Relaxed surfaces of Hf4ZrN6 (Cmcm)

Miller indices refer to the conventional cell with roughly a = 3.1 Å, b = 10.6 Å, c = 16.0 Å. A slab's termination, or an adsorbate's site, needn't be the most stable one. Unless it was free, the lattice is the bulk crystal's, which may come from another functional.

A (001) slab (8 Hf, 12 N and 2 Zr atoms), relaxed in r2SCAN with the first 8 atoms held:
22
Lattice="3.1189 0 0 1.5594 5.2579 0 0 0 29.641" pbc="T T F"
Hf 1.559 4.172 12.361
N 1.559 0.422 12.795
Zr 3.119 1.526 14.145
N 1.559 3.096 14.145
N 1.559 0.422 15.496
Hf 1.559 4.172 15.93
N 3.119 2.846 16.783
Hf 1.559 1.409 17.402
N 3.119 4.985 7.621
Hf 3.119 0.899 8.146
N 1.559 2.381 8.849
Hf 3.119 3.815 9.313
N 1.56 5.244 10.127
Hf 1.559 1.44 10.917
N 3.119 2.868 11.509
N 1.56 5.248 18.105
Hf 3.119 3.848 18.811
N 1.559 2.398 19.549
Hf 3.119 0.967 20.333
N 3.119 4.811 20.824
Zr 1.559 3.299 21.575
N 3.119 2.096 22.071

A (130) slab (40 Hf, 60 N and 10 Zr atoms), relaxed in r2SCAN:
110
Lattice="7.0379 0 0 0 15.9915 0 0 0 27.1944" pbc="T T F"
N 6.161 11.994 7.574
Zr 3.994 11.994 7.985
N 2.178 10.637 8.175
N 2.178 13.351 8.175
Hf 0.01 10.272 8.31
Hf 0.01 13.715 8.31
N 5.035 9.352 8.568
N 5.035 14.635 8.568
Hf 2.921 8.815 8.808
Hf 2.921 15.172 8.808
N 0.821 8.015 8.927
N 0.821 15.973 8.927
Hf 5.761 0.656 9.242
Hf 5.761 7.339 9.242
N 3.634 1.232 9.344
N 3.634 6.764 9.344
Hf 1.644 2.105 9.682
Hf 1.644 5.891 9.682
N 6.488 2.548 9.828
N 6.488 5.448 9.828
N 4.154 11.994 9.966
N 2.508 3.998 10.1
Zr 1.892 11.994 10.058
Zr 4.762 3.998 10.283
N 0.078 10.654 10.376
N 0.078 13.333 10.376
Hf 5.013 10.181 10.644
Hf 5.013 13.806 10.644
N 2.939 9.37 10.826
N 2.939 14.617 10.826
Hf 0.839 8.728 11.1
Hf 0.839 15.259 11.1
N 5.77 8.018 11.236
N 5.77 15.969 11.236
Hf 3.704 0.724 11.523
Hf 3.704 7.271 11.523
N 1.615 1.41 11.626
N 1.615 6.586 11.626
Hf 6.593 2.194 11.975
Hf 6.593 5.802 11.975
N 4.438 2.669 12.105
N 4.438 5.326 12.105
N 2.081 11.994 12.246
Zr 6.907 11.994 12.377
Zr 2.578 3.998 12.487
N 0.399 3.998 12.62
N 5.064 10.655 12.793
N 5.064 13.333 12.793
Hf 2.9 10.21 12.915
Hf 2.9 13.778 12.915
N 0.853 9.428 13.155
N 0.853 14.559 13.155
Hf 5.816 8.72 13.383
Hf 5.816 15.267 13.383
N 3.71 0 13.597
N 3.71 7.996 13.597
Hf 1.603 0.724 13.812
Hf 1.603 7.272 13.812
N 6.567 1.432 14.039
N 6.567 6.564 14.039
Hf 4.519 2.214 14.279
Hf 4.519 5.782 14.279
N 2.356 2.659 14.401
N 2.356 5.337 14.401
N 7.02 11.994 14.574
Zr 4.841 11.994 14.708
Zr 0.512 3.998 14.818
N 5.338 3.998 14.948
N 2.981 10.665 15.09
N 2.981 13.322 15.09
Hf 0.826 10.19 15.219
Hf 0.826 13.797 15.219
N 5.804 9.405 15.569
N 5.804 14.582 15.569
Hf 3.716 8.72 15.672
Hf 3.716 15.267 15.672
N 1.649 0.022 15.958
N 1.649 7.973 15.958
Hf 6.581 0.733 16.095
Hf 6.581 7.263 16.095
N 4.48 1.375 16.369
N 4.48 6.621 16.369
Hf 2.406 2.185 16.55
Hf 2.406 5.811 16.55
N 0.304 2.658 16.818
N 0.304 5.337 16.818
Zr 2.657 11.994 16.912
Zr 5.527 3.998 17.136
N 4.911 11.994 17.094
N 3.266 3.998 17.228
N 0.932 10.543 17.367
N 0.932 13.444 17.367
Hf 5.775 10.101 17.512
Hf 5.775 13.886 17.512
N 3.786 9.228 17.851
N 3.786 14.76 17.851
Hf 1.658 8.652 17.952
Hf 1.658 15.335 17.952
N 6.598 0.019 18.267
N 6.598 7.977 18.267
Hf 4.498 0.819 18.386
Hf 4.498 7.177 18.386
N 2.384 1.356 18.626
N 2.384 6.639 18.626
Hf 0.371 2.276 18.885
Hf 0.371 5.72 18.885
N 5.242 2.641 19.02
N 5.242 5.355 19.02
Zr 3.425 3.998 19.209
N 1.258 3.998 19.62

A (025) slab (32 Hf, 48 N and 8 Zr atoms), relaxed in r2SCAN with the first 36 atoms held:
88
Lattice="3.1189 0 0 1.5594 30.771 0 0 0 25.8388" pbc="T T F"
N 3.119 11.74 10.909
Hf 1.559 13.253 11.321
N 3.119 14.83 11.282
Zr 1.559 10.095 11.489
Hf 1.559 16.379 11.499
Hf 3.119 1.155 11.598
Hf 1.559 4.01 11.6
Hf 3.119 6.906 11.638
N 3.119 17.968 11.599
Hf 3.119 29.03 11.559
Hf 1.559 19.557 11.698
Zr 1.559 25.842 11.709
N 3.119 21.107 11.916
Hf 1.559 22.683 11.876
N 3.119 24.197 12.289
N 3.119 27.183 12.525
N 1.559 30.092 12.714
N 1.559 2.062 12.874
N 3.119 4.829 12.965
N 1.559 7.596 13.056
N 3.119 10.336 13.216
N 1.559 13.246 13.405
N 1.559 16.232 13.641
N 1.559 19.322 14.014
Hf 3.119 17.745 14.054
Zr 3.119 14.587 14.221
Hf 3.119 20.871 14.232
Hf 3.119 2.751 14.292
Hf 1.559 5.648 14.33
Hf 3.119 8.502 14.332
N 1.559 22.46 14.331
Hf 1.559 11.398 14.371
Hf 3.119 24.049 14.43
Zr 3.119 30.334 14.441
N 1.559 25.599 14.648
Hf 3.119 27.175 14.609
N 1.559 26.383 7.797
N 3.119 29.358 7.868
N 3.119 1.485 7.991
N 1.559 4.445 8.065
N 1.559 7.398 8.268
Hf 3.119 8.737 8.602
N 1.559 10.415 8.562
Hf 3.119 27.468 8.609
Hf 1.559 2.49 8.736
Zr 3.119 5.595 8.699
Hf 1.559 30.319 8.691
Hf 3.119 11.871 8.855
N 1.559 13.448 8.905
Hf 1.559 24.732 8.9
Hf 3.119 15.045 9.109
N 1.559 16.558 9.075
Hf 3.119 18.103 9.408
N 1.559 19.668 9.366
Zr 3.119 21.259 9.54
N 1.559 22.71 9.77
N 3.119 25.534 10.028
N 1.559 28.337 10.22
N 1.559 0.347 10.384
N 3.119 3.118 10.468
N 1.559 5.874 10.605
N 3.119 8.746 10.668
N 1.559 28.702 15.066
N 3.119 0.917 15.269
N 1.559 3.79 15.33
N 3.119 6.566 15.48
N 1.559 9.362 15.584
N 3.119 12.158 15.729
N 1.559 14.916 15.954
N 3.119 17.675 16.186
Zr 1.559 19.198 16.345
Hf 1.559 22.323 16.523
N 3.119 20.776 16.586
Hf 1.559 25.388 16.821
N 3.119 23.87 16.856
Hf 3.119 15.849 17.023
N 3.119 26.979 17.042
Hf 1.559 12.898 17.092
Hf 1.559 28.557 17.106
Zr 3.119 4.05 17.234
Hf 1.559 7.158 17.203
Hf 3.119 0.917 17.334
Hf 3.119 10.092 17.251
N 3.119 30.023 17.402
N 1.559 2.272 17.668
N 1.559 5.22 17.87
N 3.119 8.188 17.961
N 1.559 11.147 18.039
